Relaxed structures from a DFT study of the gas-phase oxidative addition W(CO)5 + SiH4 → WH(SiH3)(CO)5

They can include metastable forms and fragments. Learned potentials proposed many of the starting structures.

The products' complex (5 C, 4 H, 5 O, 1 Si and 1 W atoms, singlet), relaxed in ωB97X-D3(BJ):
16
pbc="F F F"
W 0.297 -0.399 -0.261
C -0.206 1.207 -1.424
O -0.482 2.099 -2.084
C -1.496 -1.286 -0.758
O -2.5 -1.756 -1.034
C 1.212 -1.168 -1.904
O 1.732 -1.612 -2.822
C 2.01 0.595 0.316
O 2.945 1.167 0.634
C 0.897 -2.106 0.769
O 1.239 -3.05 1.308
Si -1.115 1.309 1.315
H -0.357 -0.125 1.428
H -1.492 1.162 2.748
H -2.383 1.418 0.555
H -0.301 2.543 1.216
